Relaxed point defects in GeAc3KTe3 (P21/m)

Each is one defect in a periodic cell, named by the atoms that it adds and removes. Nearby atoms may have rearranged, and its site needn't be the most stable one. Unless it was free, the lattice is the bulk crystal's, which may come from another functional.

Te in place of one Ge atom (Ac36Ge11K12Te37, charge +2), relaxed in r2SCAN+rVV10:
96
Lattice="-9.6245 0 13.3991 9.5234 0 13.4944 -9.5739 14.1844 -0.0477" pbc="T T T"
Te -3.647 5.937 1.631
Ac -6.22 8.245 1.648
Te -6.117 8.279 4.93
Ac -8.412 10.63 4.867
Te -6.128 13.024 4.921
Te -1.142 3.521 5.028
Te -10.717 13.028 4.983
K -3.664 1.183 5.073
Ac 1.172 1.183 5.148
K -3.654 5.907 5.074
K -3.648 10.631 5.077
K -5.967 3.549 8.333
Te -8.471 5.903 8.343
K -5.979 8.271 8.329
Te -8.466 10.649 8.338
K -5.958 12.987 8.344
Te 1.117 1.181 8.45
Te 1.106 5.899 8.386
Te -13.083 10.634 8.416
Te -3.506 1.182 8.467
Te -3.51 5.912 8.462
Ac -10.783 8.28 8.491
Ac -1.209 8.268 8.539
Te -3.504 10.629 8.464
Ac -10.809 12.991 8.524
Ac -1.235 3.557 8.572
Ac -8.599 1.181 11.655
Ge -10.78 3.532 11.74
Ac -3.413 5.917 11.739
Ge -10.794 8.274 11.725
Ac -12.987 10.632 11.692
Ac -3.434 10.613 11.737
Te -15.588 13.022 11.744
Ge -10.797 13.002 11.729
Ac -3.419 1.182 11.756
Ac 6.141 1.181 11.801
Te -6.015 3.528 11.793
Ge -1.222 3.546 11.777
Te 3.585 3.548 11.824
Ac -8.566 5.92 11.809
Te -5.992 8.271 11.773
Ge -1.219 8.276 11.774
Ac -8.565 10.644 11.822
Te -5.989 13 11.777
Ge -1.207 13.014 11.789
Ac 1.006 1.182 11.902
Ac 1.009 5.905 11.87
Ac 1.009 10.629 11.857
Ac -10.781 3.683 14.946
Ac -1.1 3.541 15.023
Ac -10.665 8.293 14.967
Ac -1.091 8.255 15.015
Te -13.231 10.599 15.036
Ac -1.207 12.866 14.995
Ac -10.674 13.009 14.975
Te -8.436 1.182 15.102
Te -3.72 1.183 15.085
Ge 1.12 1.183 15.128
Te 5.932 1.181 15.133
Ac 3.315 3.539 15.147
Ac -6.134 3.713 15.1
Ge -8.45 5.879 15.077
Ge 1.119 5.908 15.124
Te -3.658 5.95 15.085
Ac -6.271 8.304 15.095
Ge -8.457 10.641 15.076
Te -3.696 10.609 15.079
Ge 1.124 10.668 15.125
Ac -15.708 12.836 15.052
Ac -6.258 13.011 15.101
Ac 1.12 1.183 18.334
Ac -8.462 5.918 18.314
Ac -8.456 10.639 18.306
Te -6.176 3.526 18.368
Te 3.405 3.549 18.429
Ac 1.118 5.91 18.352
Te -10.781 8.268 18.447
Te -6.168 8.269 18.378
Te -6.169 13.001 18.384
K -3.688 1.181 18.517
Te -1.209 3.547 18.501
K -3.699 5.919 18.525
Te -1.207 8.279 18.496
K -3.704 10.642 18.521
Te -10.781 13.002 18.453
Te 1.052 1.181 21.805
K -6.01 3.561 21.791
K -6.03 8.276 21.776
Te -8.521 10.645 21.79
K -6.016 12.999 21.781
Te -3.561 1.182 21.913
Te -3.555 5.918 21.91
Ac -10.859 12.99 21.914
Ac -1.285 3.557 21.961
Ac -3.484 5.934 25.182
Te -6.042 8.277 25.22
